Relaxed crystal structures

KAgSe (P4/nmm), relaxed in r2SCAN:
{"group": "P4/nmm", "origin": 1, "cell": {"a": 4.51, "c": 7.685}, "sites": [["Ag", "2a", 0, 0, 0], ["K", "2c", 0, 0.5, 0.6619], ["Se", "2c", 0, 0.5, 0.2171]]}

LiAgSe (Fddd), relaxed in r2SCAN:
{"group": "Fddd", "origin": 1, "cell": {"a": 8.763, "b": 8.657, "c": 12.485}, "sites": [["Ag", "16g", 0, 0, 0.1141], ["Li", "16g", 0, 0, 0.365], ["Se", "16e", 0.2717, 0, 0]]}

Ag4SiSe4 (P-43m), relaxed in r2SCAN:
{"group": "P-43m", "cell": {"a": 5.948}, "sites": [["Ag", "1a", 0, 0, 0], ["Ag", "3d", 0.5, 0, 0], ["Si", "1b", 0.5, 0.5, 0.5], ["Se", "4e", 0.2769, 0.2769, 0.2769]]}

LiAgSe (P-43m), relaxed in r2SCAN:
{"group": "P-43m", "cell": {"a": 6.187}, "sites": [["Ag", "1a", 0, 0, 0], ["Ag", "3d", 0.5, 0, 0], ["Li", "1b", 0.5, 0.5, 0.5], ["Li", "3c", 0, 0.5, 0.5], ["Se", "4e", 0.2642, 0.2642, 0.2642]]}

Ag2MgSe2 (P-42m), relaxed in r2SCAN:
{"group": "P-42m", "cell": {"a": 5.996, "c": 6.472}, "sites": [["Ag", "1a", 0, 0, 0], ["Ag", "1c", 0, 0, 0.5], ["Ag", "2e", 0.5, 0, 0], ["Mg", "2f", 0.5, 0, 0.5], ["Se", "4n", 0.2688, 0.2688, 0.2658]]}

LiAgSe (P1), relaxed in r2SCAN:
{"group": "P1", "cell": {"a": 7.591, "b": 7.544, "c": 7.604, "alpha": 99.23, "beta": 100.16, "gamma": 119.88}, "sites": [["Ag", "1a", 0.026, 0.996, 0.989], ["Ag", "1a", 0.4306, 0.098, 0.2471], ["Ag", "1a", 0.8195, 0.1848, 0.5115], ["Ag", "1a", 0.2299, 0.2483, 0.7495], ["Ag", "1a", 0.5013, 0.4778, 0.5116], ["Ag", "1a", 0.9122, 0.5956, 0.7399], ["Li", "1a", 0.6607, 0.3443, 0.9915], ["Li", "1a", 0.0854, 0.4088, 0.2591], ["Li", "1a", 0.3204, 0.6671, 1.0034], ["Li", "1a", 0.7396, 0.761, 0.2581], ["Li", "1a", 0.1819, 0.8489, 0.495], ["Li", "1a", 0.6027, 0.9142, 0.7454], ["Se", "1a", 0.8132, 0.4872, 0.3555], ["Se", "1a", 0.6183, 0.6358, 0.8937], ["Se", "1a", 0.4501, 0.7816, 0.375], ["Se", "1a", 0.3208, 0.9594, 0.8604], ["Se", "1a", 0.1068, 0.1124, 0.3683], ["Se", "1a", 0.9514, 0.3025, 0.895]]}

Li7Ag5Se6 (C2), relaxed in r2SCAN:
{"group": "C2", "cell": {"a": 6.163, "b": 18.502, "c": 6.159, "beta": 89.83}, "sites": [["Ag", "2a", 0, 0.0049, 0], ["Ag", "2a", 0, 0.1676, 0], ["Ag", "2a", 0, 0.3274, 0], ["Ag", "2a", 0, 0.495, 0], ["Ag", "2b", 0, 0.006, 0.5], ["Li", "2a", 0, 0.6698, 0], ["Li", "2a", 0, 0.8358, 0], ["Li", "2b", 0, 0.1683, 0.5], ["Li", "2b", 0, 0.33, 0.5], ["Li", "2b", 0, 0.4976, 0.5], ["Li", "2b", 0, 0.6699, 0.5], ["Li", "2b", 0, 0.8353, 0.5], ["Se", "4c", 0.2703, 0.0897, 0.2624], ["Se", "4c", 0.2655, 0.2507, 0.7354], ["Se", "4c", 0.2519, 0.412, 0.2645]]}

Li5Ag5Cu2Se6 (C2), relaxed in r2SCAN:
{"group": "C2", "cell": {"a": 6.095, "b": 18.492, "c": 6.089, "beta": 90.26}, "sites": [["Ag", "2a", 0, 0.0049, 0], ["Ag", "2a", 0, 0.1612, 0], ["Ag", "2a", 0, 0.3453, 0], ["Ag", "2a", 0, 0.5018, 0], ["Ag", "2b", 0, 0.0195, 0.5], ["Li", "2a", 0, 0.677, 0], ["Li", "2a", 0, 0.8395, 0], ["Li", "2b", 0, 0.1752, 0.5], ["Li", "2b", 0, 0.3346, 0.5], ["Li", "2b", 0, 0.4999, 0.5], ["Cu", "2b", 0, 0.6863, 0.5], ["Cu", "2b", 0, 0.8257, 0.5], ["Se", "4c", 0.2867, 0.0978, 0.2718], ["Se", "4c", 0.2552, 0.2557, 0.7444], ["Se", "4c", 0.2686, 0.4146, 0.2793]]}

LiAgSe (C2/m), relaxed in r2SCAN:
{"group": "C2/m", "cell": {"a": 7.643, "b": 13.005, "c": 7.588, "beta": 109.61}, "sites": [["Ag", "4i", 0.8964, 0, 0.1249], ["Ag", "8j", 0.1166, 0.1646, 0.3849], ["Li", "4i", 0.3612, 0, 0.6317], ["Li", "8j", 0.3679, 0.1681, 0.1334], ["Se", "4i", 0.2774, 0, 0.2659], ["Se", "8j", 0.2307, 0.3331, 0.2298]]}

Li7Ag5Se6 (P-4m2), relaxed in r2SCAN:
{"group": "P-4m2", "cell": {"a": 4.337, "c": 18.569}, "sites": [["Ag", "1a", 0, 0, 0], ["Li", "1b", 0.5, 0.5, 0], ["Li", "2e", 0, 0, 0.1633], ["Li", "2f", 0.5, 0.5, 0.1639], ["Ag", "2e", 0, 0, 0.3319], ["Ag", "2f", 0.5, 0.5, 0.3317], ["Li", "1c", 0.5, 0.5, 0.5], ["Li", "1d", 0, 0, 0.5], ["Se", "2g", 0, 0.5, 0.0867], ["Se", "2g", 0, 0.5, 0.7619], ["Se", "2g", 0, 0.5, 0.4255]]}

Li7Ag5Se6 (P1), relaxed in r2SCAN:
{"group": "P1", "cell": {"a": 7.534, "b": 7.499, "c": 7.558, "alpha": 99.48, "beta": 99.92, "gamma": 119.62}, "sites": [["Ag", "1a", 0.026, 0.996, 0.989], ["Ag", "1a", 0.4405, 0.1161, 0.2267], ["Ag", "1a", 0.8251, 0.1984, 0.4916], ["Li", "1a", 0.2535, 0.2614, 0.738], ["Ag", "1a", 0.5245, 0.5006, 0.4877], ["Ag", "1a", 0.931, 0.6102, 0.7247], ["Li", "1a", 0.6907, 0.3566, 0.9721], ["Li", "1a", 0.1034, 0.4198, 0.2392], ["Li", "1a", 0.3357, 0.6892, -0.0162], ["Li", "1a", 0.7566, 0.778, 0.2377], ["Li", "1a", 0.1958, 0.8597, 0.4763], ["Li", "1a", 0.6161, 0.9257, 0.7283], ["Se", "1a", 0.8317, 0.503, 0.3339], ["Se", "1a", 0.621, 0.6341, 0.8698], ["Se", "1a", 0.4631, 0.7965, 0.3535], ["Se", "1a", 0.3309, 0.9827, 0.8413], ["Se", "1a", 0.1278, 0.1351, 0.3714], ["Se", "1a", 0.9795, 0.3094, 0.8714]]}
